Relaxed structures: amorphous SiO2/HfO2 with an oxide layer of 50% B and 50% Ta

Each slab has the added oxide between SiO2 below and HfO2 above. Learned potentials melted, quenched and relaxed it. DFT then relaxed only its middle, for up to 12 steps.

A slab (B4Hf24O112Si24Ta4), relaxed in r2SCAN:
168
Lattice="10.5 0 0 0 10.5 0 0 0 29" pbc="T T F"
O 7.79 6.24 5.199
O 10.41 6.859 5.189
O 4.939 6.402 5.251
O 6.233 4.165 5.424
O 9.533 4.225 5.529
O 2.525 7.428 5.574
O 0.733 9.463 5.561
O 2.498 0.951 5.739
O 10.414 1.648 5.846
O 7.831 2.153 5.821
Si 6.339 5.727 5.754
Si 9.263 5.832 5.782
Si 0.988 7.881 5.91
O 5.089 1.95 5.983
Si 1.001 0.464 6.187
Si 6.422 2.822 6.292
Si 9.294 2.764 6.255
Si 3.802 6.824 6.366
Si 3.625 1.691 6.651
O 2.949 3.075 7.138
O 4.55 7.909 7.331
O 3.467 5.588 7.399
O 6.349 5.993 7.361
O 9.305 6.053 7.406
O 0.857 7.606 7.512
O 1.061 4.887 7.749
O 0.977 0.293 7.793
O 7.126 8.416 7.836
O 3.947 0.714 7.884
O 9.174 3.035 7.879
O 6.599 3.22 7.879
Si 2.572 4.368 8.012
Si 0.24 6.236 8.142
Si 5.906 7.375 8.066
O 9.079 9.995 8.524
O 6.504 0.295 8.629
Si 7.905 3.385 8.856
Si 7.565 9.588 8.855
Si 4.919 0.397 9.122
Si 0.112 10.434 9.077
O 2.816 4.074 9.577
O 5.559 6.992 9.601
O 8.418 4.681 9.708
O 0.267 6.52 9.725
O 1.16 9.43 9.831
O 4.048 9.716 9.78
O 10.466 1.226 10.068
O 7.463 2.464 10.161
O 3.023 7.578 10.163
O 4.998 1.405 10.349
Si 2.668 9.133 10.387
O 7.317 9.06 10.363
O 5.278 3.859 10.538
Si 4.44 7.038 10.765
Si 3.732 4.184 10.919
Si 6.01 2.48 10.964
Si 8.723 4.438 11.275
Si 10.495 6.926 11.268
O 9.544 8.234 11.286
O 3.873 5.689 11.416
O 8.644 0.321 11.618
Si 9.858 1.388 11.561
Si 8.308 9.224 11.621
O 9.546 3.017 11.779
O 9.822 5.53 11.806
O 5.116 7.803 12.047
O 2.612 9.438 11.981
O 3.209 3.294 12.158
O 1.19 7.257 12.293
O 7.596 4.628 12.356
O 6.087 2.343 12.555
O 0.341 0.902 12.766
O 7.745 8.826 13.046
Si 1.949 8.465 13.104
O 1.285 4.24 13.181
B 2.389 3.47 13.273
B 10.492 10.412 13.713
Hf 6.406 3.83 13.833
Hf 9.915 4.149 13.822
O 5.362 5.629 13.86
Ta 5.038 7.488 13.911
O 0.828 9.342 13.911
O 3.123 7.799 14.032
O 9.328 0.079 14.415
O 8.245 3.024 14.447
O 2.707 2.842 14.451
O 9.158 5.813 14.516
O 5.559 9.278 14.469
Ta 7.453 9.219 14.907
O 0.114 2.883 15.192
O 6.731 7.373 15.217
O 5.87 3.521 15.692
Hf 8.984 1.666 15.825
O 8.829 8.309 15.884
O 7.371 0.258 16.11
Ta 1.843 2.191 16.056
Ta 8.576 6.433 16.181
O 3.042 0.801 16.362
O 0.324 0.966 16.656
O 7.303 5.14 16.667
O 10.305 5.516 16.746
B 6.183 4.287 16.771
O 1.956 3.328 17.473
O 8.378 2.245 17.609
O 5.493 4.231 17.91
B 0.014 6.264 17.872
O 5.453 9.364 17.949
O 1.973 9.194 18.009
O 9.338 7.018 18.077
Hf 3.677 10.487 18.116
Hf 6.991 0.362 18.318
O 8.895 9.91 18.294
O 5.117 1.409 18.418
Hf 0.402 0.029 18.515
O 1.071 6.428 18.667
O 2.246 1.095 19.048
O 3.816 6.894 19.329
O 7.097 7.076 19.341
Hf 1.727 2.992 19.516
Hf 8.798 2.962 19.547
Hf 5.491 3.104 19.507
Hf 2.135 7.867 19.537
Hf 5.406 8.018 19.536
O 10.401 1.64 19.555
Hf 8.658 8.282 19.552
O 7.203 1.676 19.792
O 3.577 3.744 19.998
O 0.047 4.115 19.975
O 7.204 4.173 20.043
O 0.181 9.069 19.995
O 3.685 9.416 20.006
O 7.047 9.527 20.014
O 1.871 2.915 21.659
O 5.368 2.913 21.659
O 8.869 2.914 21.661
O 1.867 8.164 21.661
O 5.37 8.164 21.663
O 8.869 8.164 21.663
O 1.871 0.189 21.855
O 5.372 0.189 21.855
O 8.869 0.188 21.86
O 1.873 5.44 21.853
O 5.369 5.439 21.856
O 8.87 5.437 21.859
Hf 0.121 4.325 22.144
Hf 3.62 4.325 22.144
Hf 7.119 4.326 22.144
Hf 0.12 9.575 22.147
Hf 3.62 9.576 22.144
Hf 7.12 9.575 22.149
Hf 1.871 1.662 23.242
Hf 5.371 1.66 23.243
Hf 8.87 1.66 23.244
Hf 1.872 6.909 23.243
Hf 5.37 6.91 23.245
Hf 8.871 6.91 23.245
O 0.121 2.952 23.614
O 3.62 2.953 23.616
O 7.116 2.952 23.615
O 0.12 8.2 23.617
O 3.616 8.203 23.614
O 7.119 8.202 23.62
O 0.121 0.512 23.67
O 3.621 0.513 23.669
O 7.119 0.513 23.674
O 0.123 5.76 23.668
O 3.621 5.762 23.672
O 7.119 5.763 23.669

A slab (B4Hf24O112Si24Ta4), relaxed in r2SCAN:
168
Lattice="10.5 0 0 0 10.5 0 0 0 29" pbc="T T F"
O 7.074 5.351 5.2
O 8.519 3.264 5.271
O 4.987 6.878 5.36
O 9.658 9.838 5.392
O 0.181 1.954 5.54
O 5.812 2.971 5.639
O 0.359 4.674 5.552
O 2.232 6.563 5.63
O 10.15 7.222 5.563
O 7.643 7.976 5.641
O 3.707 4.437 5.675
Si 7.146 3.866 5.869
Si 6.57 6.749 5.851
Si 9.993 3.36 5.963
Si 3.713 6.039 6.023
Si 0.732 6.16 6.132
Si 9.18 8.419 6.068
Si 0.029 0.477 6.191
O 3.584 1.677 6.284
Si 4.358 3.107 6.372
O 1.559 10.446 6.4
Si 2.772 0.63 7.242
O 6.54 6.491 7.439
O 7.267 3.893 7.494
O 9.779 0.637 7.636
O 9.819 3.483 7.574
O 3.912 6.239 7.627
O 9.44 8.628 7.687
O 0.684 6.24 7.762
O 3.672 9.899 7.844
O 4.418 3.445 7.943
Si 8.556 4.02 8.448
O 2.139 1.494 8.47
Si 5.299 6.483 8.451
Si 9.726 9.904 8.712
O 8.817 5.601 8.771
O 5.24 7.979 9.037
Si 4.495 9.397 9.141
Si 10.333 6.138 9.166
O 5.703 10.489 9.416
Si 4.603 3.916 9.484
O 5.468 5.307 9.529
O 0.651 10.007 9.494
O 8.397 9.88 9.618
Si 1.128 1.078 9.712
O 8.192 3.33 9.841
O 10.125 1.713 9.876
O 3.097 4.256 9.918
O 0.683 5.09 10.081
O 10.239 7.41 10.225
O 3.381 9.178 10.297
Si 7.026 10.28 10.345
O 5.252 2.872 10.533
Si 8.845 2.176 10.72
Si 2.105 5.068 10.872
O 7.519 1.198 11.077
O 1.839 1.494 11.089
O 2.803 6.553 11.121
O 6.546 9.179 11.411
Si 2.95 8.155 11.496
Si 0.075 7.698 11.822
O 1.439 8.622 11.926
O 9.495 2.617 12.12
O 1.9 4.035 12.136
Si 1.996 2.443 12.395
Hf 5.715 2.474 12.414
O 0.574 6.34 12.617
O 4.165 8.41 12.58
O 9.285 8.175 12.681
Si 5.56 9.282 12.713
O 5.203 0.372 12.854
O 3.495 2.092 12.926
O 4.946 4.338 12.912
O 6.949 6.256 12.973
O 7.447 3.155 13.08
B 8.74 2.91 13.235
O 1.048 1.934 13.606
Ta 7.86 7.382 13.894
O 6.504 8.85 13.936
B 4.449 4.685 14.017
Si 0.434 6.272 14.234
B 10.471 1.798 14.419
O 9.451 2.799 14.445
O 9.328 6.013 14.525
Ta 4.11 1.189 14.611
O 5.567 2.184 14.66
O 1.007 4.915 14.905
O 10.337 0.655 15.12
O 3.844 4.959 15.081
O 0.999 7.541 15.054
O 2.977 2.237 15.582
O 4.155 10.049 15.67
O 7.378 7.337 15.792
B 9.7 10.351 16.023
O 8.363 10.139 16.113
O 7.676 3.988 16.213
Hf 9.613 4.534 16.152
Hf 2.313 4 16.268
O 0.529 3.306 16.742
Hf 7.022 8.876 16.907
O 10.474 9.596 16.909
O 9.977 6.36 17.125
Hf 1.047 7.734 17.058
O 2.074 5.755 17.468
O 5.872 0.1 17.573
O 2.501 0.543 17.603
O 2.848 8.392 17.601
Ta 3.957 9.877 17.56
O 5.826 5.551 17.702
O 5.688 2.75 17.837
Ta 6.973 4.094 17.918
O 9.405 1.321 18.109
O 5.333 8.31 18.146
O 2.952 3.297 18.206
O 9.052 4.382 18.285
O 8.142 8.299 18.441
Hf 9.552 9.927 18.836
O 0.154 8.152 18.947
Hf 9.36 6.55 19.052
Hf 6.117 1.329 19.189
Hf 2.235 1.6 19.226
Hf 2.238 4.878 19.218
Hf 5.648 6.725 19.246
Hf 9.494 2.688 19.431
O 4.139 0.555 19.595
O 7.442 2.929 19.555
O 0.941 3.142 19.66
O 7.469 5.819 19.694
O 7.704 0.177 19.767
O 0.639 0.371 19.786
O 0.49 5.643 19.817
O 4.052 5.644 19.781
O 2.348 1.665 21.393
O 5.853 1.662 21.392
O 9.351 1.665 21.396
O 2.348 6.916 21.395
O 5.853 6.912 21.39
O 9.354 6.913 21.39
O 2.351 4.386 21.589
O 5.851 4.385 21.583
O 9.352 4.385 21.591
O 2.35 9.637 21.592
O 5.852 9.634 21.586
O 9.35 9.636 21.587
Hf 4.102 0.249 21.875
Hf 0.599 0.252 21.878
Hf 7.601 0.251 21.877
Hf 0.602 5.501 21.878
Hf 4.101 5.5 21.874
Hf 7.602 5.499 21.872
Hf 2.351 2.913 22.978
Hf 5.851 2.914 22.976
Hf 9.351 2.913 22.982
Hf 2.35 8.164 22.98
Hf 5.852 8.162 22.976
Hf 9.35 8.163 22.976
O 4.101 1.617 23.347
O 4.103 6.866 23.348
O 7.602 6.868 23.346
O 0.601 1.619 23.353
O 7.601 1.619 23.352
O 0.602 4.062 23.406
O 4.102 4.059 23.401
O 7.597 4.061 23.403
O 0.599 6.869 23.353
O 0.598 9.311 23.404
O 4.102 9.308 23.402
O 7.6 9.31 23.403

A slab (B4Hf24O112Si24Ta4), relaxed in r2SCAN:
168
Lattice="10.5 0 0 0 10.5 0 0 0 29" pbc="T T F"
O 1.726 0.815 5.163
O 8.563 4.352 5.217
O 8.873 7.211 5.296
O 9.904 9.843 5.284
O 4.494 1.259 5.362
O 7.326 1.817 5.487
O 9.898 2.016 5.521
O 2.766 3.223 5.545
Si 0.227 0.651 5.825
O 5.592 3.574 5.768
O 6.58 5.995 5.826
Si 2.967 1.622 5.856
Si 8.563 2.838 5.903
Si 8.208 5.837 5.873
Si 5.797 2.002 6.03
O 1.761 5.754 6.049
Si 9.53 8.482 6.112
Si 2.728 4.519 6.498
Si 5.654 4.928 6.634
O 0.451 7.987 6.666
O 4.114 5.325 6.76
Si 1.43 6.865 7.2
O 8.553 8.902 7.325
O 0.432 0.506 7.441
O 2.876 1.287 7.45
O 8.64 5.703 7.444
O 8.455 3.114 7.516
O 5.712 1.647 7.601
O 2.737 7.598 7.83
O 2.188 3.916 7.913
O 6.353 4.644 8.08
Si 7.969 4.474 8.29
Si 1.719 0.686 8.425
O 0.811 6.047 8.452
O 6.681 10.021 8.743
Si 8.082 9.222 8.823
O 2.46 9.876 8.795
Si 5.985 0.953 9.072
Si 1.392 4.652 9.159
Si 2.417 8.377 9.248
O 7.964 7.734 9.537
O 9.284 9.947 9.649
O 1.482 1.544 9.744
O 0.025 4.038 9.843
O 8.046 4.575 9.846
O 4.696 0.445 9.904
O 0.949 8.321 9.981
O 6.846 1.865 10.156
O 3.633 8.373 10.299
O 2.399 4.625 10.438
Si 10.365 9.318 10.718
Si 9.294 4.351 10.84
Si 4.113 9.823 10.935
Si 8.325 7.278 11.041
Si 1.642 1.107 11.319
O 9.18 5.892 11.491
O 0.397 0.083 11.561
Si 7.208 2.504 11.629
O 9.474 8.286 11.609
O 2.943 0.186 11.655
O 8.756 3.084 11.699
O 6.973 7.273 11.836
O 6.232 3.808 11.931
Si 2.1 4.107 12.001
O 5.203 9.232 11.973
O 1.669 2.522 12.065
O 0.871 5.009 12.507
O 4.738 6.419 12.564
Si 5.622 7.771 12.569
O 6.963 1.495 12.891
O 3.461 4.21 12.868
O 1.281 8.169 12.939
Ta 5.28 4.674 13.287
Hf 10.483 6.663 13.265
O 8.839 7.799 13.966
O 6.031 8.057 14.096
O 6.625 5.5 14.402
Si 1.877 8.367 14.438
O 3.494 8.551 14.444
O 5.31 3.16 14.557
Ta 6.264 1.568 14.711
O 9.501 5.514 14.736
O 1.291 6.882 14.973
O 0.301 1.859 15.078
Ta 7.926 6.809 15.177
O 5.216 0.124 15.339
O 1.152 9.499 15.313
Ta 5.032 8.732 15.645
O 1.362 3.96 15.725
B 1.171 2.61 15.816
O 7.567 1.675 15.895
O 6.825 8.114 16.244
Hf 0.364 5.573 16.336
Hf 0.128 0.326 16.405
O 1.798 1.8 16.816
O 9.014 6.884 16.765
O 4.024 7.79 16.88
O 8.929 9.982 17.069
O 9.705 2.013 17.584
O 10.311 4.383 17.877
O 1.301 6.728 17.861
O 5.984 2.361 17.998
B 9.582 3.265 18.082
O 6.54 9.939 18.145
O 1.176 9.956 18.074
Hf 7.731 1.179 18.182
O 6.768 6.598 18.25
Hf 7.877 8.287 18.154
O 3.728 10.091 18.201
Hf 2.641 8.336 18.349
Hf 2.558 1.21 18.643
O 3.101 3.19 18.934
O 8.403 3.34 18.864
O 9.563 8.045 19.318
B 2.972 4.411 19.534
O 8.941 0.372 19.57
B 8.113 4.466 19.627
O 4.207 8.041 19.615
Hf 5.24 2.84 19.691
O 4.229 4.98 19.686
Hf 0.251 6.364 19.664
Hf 5.284 9.994 19.73
Hf 5.584 6.562 19.752
Hf 0.014 9.876 19.827
O 9.061 5.347 19.928
O 4.115 1.181 20.031
O 6.812 4.561 20.133
O 1.817 4.933 20.067
O 1.516 8.131 20.136
O 1.374 0.963 20.167
O 6.619 1.211 20.157
O 6.757 8.294 20.18
O 0.321 2.937 21.853
O 5.571 2.937 21.859
O 0.319 6.439 21.855
O 5.569 6.44 21.86
O 0.319 9.937 21.854
O 5.568 9.938 21.86
O 2.85 2.938 22.053
O 8.098 2.939 22.056
O 2.848 6.438 22.053
O 8.096 6.441 22.057
O 2.847 9.938 22.054
O 8.096 9.939 22.057
Hf 1.736 1.189 22.337
Hf 6.985 1.189 22.345
Hf 1.737 4.686 22.338
Hf 6.987 4.689 22.343
Hf 1.735 8.188 22.338
Hf 6.983 8.19 22.346
Hf 4.322 2.937 23.443
Hf 9.574 2.938 23.441
Hf 4.319 6.437 23.444
Hf 9.572 6.439 23.441
Hf 4.319 9.938 23.444
Hf 9.572 9.938 23.441
O 0.367 1.189 23.809
O 5.616 1.188 23.816
O 0.368 4.686 23.809
O 5.616 4.688 23.814
O 0.367 8.189 23.812
O 5.615 8.188 23.819
O 3.174 1.189 23.866
O 8.427 1.189 23.87
O 3.175 4.688 23.867
O 8.428 4.691 23.869
O 3.174 8.188 23.866
O 8.427 8.19 23.87

A slab (B4Hf24O112Si24Ta4), relaxed in r2SCAN:
168
Lattice="10.5 0 0 0 10.5 0 0 0 29" pbc="T T F"
O 9.453 1.031 5.198
O 2.692 1.472 5.21
O 0.976 9.902 5.19
O 3.265 4.152 5.433
O 9.105 8.671 5.397
O 3.424 9.337 5.383
O 4.354 6.725 5.456
O 8.498 3.562 5.58
Si 9.963 10.041 5.71
O 0.69 3.065 5.828
Si 2.359 10.477 5.805
O 5.934 4.643 5.868
O 8.193 6.123 5.923
Si 9.647 2.476 5.993
Si 2.338 2.895 5.961
Si 4.397 5.188 6.071
Si 4.208 8.184 6.203
Si 7.524 4.675 6.308
Si 8.807 7.499 6.53
O 5.645 8.907 6.482
O 9.979 10.101 7.332
O 2.252 0.192 7.437
O 10.143 7.243 7.393
O 2.799 2.696 7.517
O 9.347 2.107 7.556
O 3.961 5.355 7.639
O 3.351 7.867 7.556
O 7.769 8.031 7.637
O 7.481 0.161 7.684
Si 6.704 9.219 7.667
O 7.533 4.379 7.894
Si 9.003 0.622 8.113
Si 2.952 1.328 8.382
Si 3.072 6.487 8.392
O 1.5 6.109 8.525
O 4.458 0.77 8.646
Si 0.157 6.962 8.878
O 5.977 9.171 9.116
Si 7.871 3.689 9.347
O 9.407 0.588 9.638
O 9.48 3.489 9.707
O 9.498 6.232 9.72
Si 4.908 10.205 9.744
O 7.082 2.336 9.831
O 0.477 8.289 9.764
O 2.458 1.62 9.918
O 3.514 6.751 9.927
O 3.581 9.397 10.119
O 7.38 4.831 10.389
Si 3.446 8.022 10.923
O 5.421 0.559 10.998
Si 8.605 5.7 10.965
Si 9.403 0.668 11.245
Si 6.672 1.546 11.241
Si 10.219 3.461 11.182
O 1.324 3.408 11.31
Si 2.553 2.321 11.401
Si 0.587 8.633 11.352
O 7.854 0.505 11.653
O 0.055 10.125 11.663
O 7.873 6.827 11.841
O 2.085 8.232 11.773
O 9.777 2.09 11.896
O 3.809 3.253 11.852
O 9.608 4.789 11.894
O 4.691 7.882 11.921
O 10.178 7.749 12.341
O 6.289 2.562 12.428
O 2.609 1.145 12.55
O 5.104 5.534 13.034
Si 8.711 7.625 12.956
Ta 4.985 3.695 13.33
Si 4.778 7.108 13.32
O 7.848 8.93 13.371
B 2.513 0.558 13.788
O 3.373 7.185 14.094
O 5.886 7.849 14.221
O 1.257 0.331 14.285
O 8.845 6.776 14.327
B 7.029 8.554 14.418
O 3.607 0.174 14.576
O 6.524 3.898 14.614
O 3.781 3.372 14.748
B 0.792 0.781 15.475
O 7.526 8.625 15.691
B 3.727 9.924 15.762
O 1.105 2.038 15.931
O 8.748 2.207 15.898
Hf 2.989 7.033 15.988
Ta 7.384 3.433 16.155
O 1.881 5.397 16.167
Ta 8.537 7.001 16.182
O 10.48 10.406 16.222
O 2.64 9.172 16.275
O 8.454 5.152 16.374
O 4.935 9.787 16.407
Hf 2.567 3.344 16.452
O 4.701 6.394 16.538
O 6.124 2.165 16.718
O 10.272 7.364 16.752
Hf 9.34 1.198 17.546
O 3.186 1.798 17.674
O 7.711 0.055 17.772
O 7.299 7.305 17.809
Hf 0.849 9.216 17.799
O 4.126 4.136 17.929
O 6.709 4.298 17.979
O 2.01 7.374 17.963
O 1.432 4.043 18.137
Hf 0.611 5.825 18.106
Ta 6.057 9.611 18.066
Hf 5.499 5.987 18.296
O 0.644 0.598 18.509
Hf 5.307 2.469 18.523
O 9.086 2.867 18.54
O 4.795 8.048 18.669
O 5.055 0.391 18.878
O 9.909 8.575 18.995
O 9.373 5.765 19.145
Hf 2.53 1.028 19.448
Hf 2.83 4.12 19.649
Hf 8.044 4.145 19.595
Hf 8.271 7.618 19.633
O 2.187 9.431 19.609
Hf 3.12 7.58 19.675
O 4.135 5.816 19.785
O 6.891 9.085 19.844
O 3.957 2.498 20.045
O 6.678 2.68 20.022
O 1.569 5.971 19.986
O 6.885 5.956 20.044
O 1.461 2.529 20.151
O 2.742 0.704 21.709
O 7.993 0.703 21.71
O 2.742 4.197 21.707
O 7.991 4.199 21.711
O 2.74 7.702 21.704
O 7.989 7.701 21.709
O 0.214 0.706 21.905
O 5.464 0.698 21.898
O 0.212 4.201 21.902
O 5.463 4.195 21.903
O 0.212 7.702 21.904
O 5.462 7.697 21.901
Hf 6.582 2.447 22.191
Hf 1.331 2.454 22.193
Hf 6.577 5.947 22.192
Hf 1.327 5.951 22.188
Hf 6.579 9.449 22.191
Hf 1.328 9.453 22.191
Hf 3.996 0.697 23.292
Hf 9.245 0.702 23.296
Hf 3.993 4.195 23.292
Hf 9.244 4.2 23.295
Hf 3.991 7.696 23.289
Hf 9.241 7.7 23.294
O 5.143 2.444 23.717
O 2.701 2.451 23.668
O 7.95 2.451 23.668
O 10.393 2.454 23.721
O 5.138 5.945 23.716
O 10.389 5.95 23.717
O 2.697 5.952 23.66
O 7.946 5.954 23.667
O 2.698 9.448 23.664
O 5.14 9.447 23.713
O 7.947 9.451 23.666
O 10.389 9.453 23.716

A slab (B4Hf24O112Si24Ta4), relaxed in r2SCAN:
168
Lattice="10.5 0 0 0 10.5 0 0 0 29" pbc="T T F"
O 9.097 1.572 5.23
O 8.231 4.339 5.319
O 7.171 6.848 5.32
O 8.261 9.441 5.376
O 0.413 10.182 5.62
Si 9.341 0.075 5.881
Si 8.939 3.014 6.022
O 5.529 4.785 5.991
Si 7.1 5.345 6.001
Si 7.196 8.347 6.008
O 5.653 8.899 6.026
O 3.192 10.084 5.971
O 5.599 0.946 6.205
O 2.897 3.779 6.444
O 10.487 3.394 6.533
Si 4.717 10.113 6.591
Si 1.708 10.411 6.603
O 1.726 1.472 7.042
O 7.702 2.66 7.046
Si 4.393 4.19 7.049
Si 1.526 3.075 7.107
Si 6.295 1.896 7.343
O 9.164 0.213 7.499
O 7.702 8.119 7.538
O 7.541 5.536 7.56
O 5.116 2.912 7.745
O 1.435 9.415 7.86
O 4.487 10.1 8.2
O 4.138 5.215 8.282
O 6.744 0.899 8.534
Si 7.386 6.855 8.504
O 1.603 3.578 8.64
Si 8.28 0.438 8.82
O 5.848 6.997 9.003
O 1.091 0.826 9.544
Si 4.846 5.886 9.543
Si 1.276 9.718 9.472
O 10.315 5.247 9.742
O 8.022 9.61 9.681
O 8.348 6.757 9.783
Si 4.283 9.99 9.836
O 9.121 1.374 9.874
Si 0.953 4.138 9.976
O 2.759 9.429 10.101
O 10.433 9.07 10.277
O 4.538 0.984 10.416
O 5.637 4.794 10.409
O 3.785 6.666 10.455
Si 0.085 1.473 10.621
Si 9.116 5.692 10.732
O 5.304 9.053 10.714
O 2.174 4.686 10.812
O 0.267 3.029 10.891
Si 8.855 9.258 11.004
O 8.126 4.472 11.145
O 6.266 2.451 11.215
B 5.037 1.826 11.353
Si 6.594 4.029 11.453
Si 2.834 5.935 11.522
O 7.707 8.316 11.748
O 0.642 0.832 12.025
O 1.784 7.026 12.01
Si 6.128 8.6 12.033
O 9.739 6.38 12.072
O 8.919 10.382 12.212
O 4.266 2.117 12.451
O 3.671 5.211 12.686
Si 0.423 7.19 12.85
O 5.699 7.177 12.764
O 0.135 8.757 12.921
O 6.238 4.465 12.983
Si 10.347 10.352 13.037
O 5.701 9.642 13.218
Ta 5.077 5.763 13.801
Si 4.221 2.088 14.046
O 0.703 6.706 14.363
O 3.52 6.846 14.546
B 5.847 9.26 14.541
O 0.139 0.272 14.552
O 3.264 0.922 14.593
O 3.511 3.47 14.648
O 5.698 2.061 14.694
O 7.873 1.216 14.901
B 7.018 2.286 14.953
O 7.139 9.043 14.989
O 7.543 3.488 15.308
O 4.853 9.093 15.435
O 5.47 5.534 15.645
Ta 2.111 7.054 15.645
Hf 1.833 0.287 15.767
O 1.773 8.831 15.75
O 1.233 2.193 16.124
Ta 8.062 10.265 16.112
Ta 2.437 3.597 16.211
O 1.498 5.194 16.167
B 7.907 4.225 16.389
O 9.09 4.876 16.458
O 9.443 9.084 16.464
O 3.38 0.005 17.318
O 3.671 7.075 17.266
O 3.848 3.841 17.432
Hf 4.804 8.982 17.431
O 6.607 10.122 17.433
O 8.677 1.037 17.535
O 7.002 4.229 17.501
Hf 5.249 5.552 17.647
O 1.177 7.168 17.672
O 0.847 0.161 17.872
Hf 10.484 5.363 17.852
O 6.203 7.328 17.852
O 1.323 3.61 18.042
Hf 10.382 8.733 18.193
Hf 10.314 2.024 18.425
O 9.277 6.859 18.529
O 9.461 3.925 18.818
Hf 2.565 0.188 19.235
O 3.698 8.88 19.25
Hf 7.544 0.308 19.312
Hf 2.601 7.12 19.294
O 8.831 9.186 19.328
O 3.613 1.88 19.411
Hf 2.804 3.647 19.432
Hf 7.609 3.56 19.427
O 3.879 5.475 19.355
Hf 7.529 7.426 19.378
O 6.392 1.984 19.747
O 8.92 1.795 19.832
O 1.213 5.544 19.761
O 6.67 5.452 19.752
O 1.199 8.857 19.786
O 1.159 1.843 19.869
O 6.392 9.069 19.862
O 2.353 0.204 21.464
O 7.605 0.212 21.471
O 2.355 3.708 21.465
O 7.605 3.702 21.47
O 2.355 7.206 21.469
O 7.604 7.207 21.47
O 5.077 0.208 21.66
O 10.326 0.206 21.659
O 5.077 3.706 21.663
O 10.328 3.708 21.661
O 5.078 7.206 21.664
O 10.326 7.207 21.663
Hf 0.942 1.957 21.946
Hf 0.942 8.957 21.95
Hf 6.195 1.957 21.956
Hf 0.943 5.458 21.951
Hf 6.192 5.455 21.953
Hf 6.192 8.958 21.951
Hf 3.606 0.205 23.049
Hf 8.858 0.206 23.054
Hf 3.605 3.704 23.052
Hf 8.858 3.705 23.055
Hf 3.607 7.205 23.053
Hf 8.857 7.206 23.053
O 2.312 1.957 23.419
O 7.563 1.959 23.433
O 2.312 5.457 23.426
O 7.563 5.458 23.426
O 2.312 8.96 23.424
O 7.562 8.96 23.424
O 4.753 1.954 23.478
O 10.006 1.955 23.474
O 4.753 5.455 23.477
O 10.004 5.456 23.477
O 4.753 8.956 23.475
O 10.004 8.957 23.477
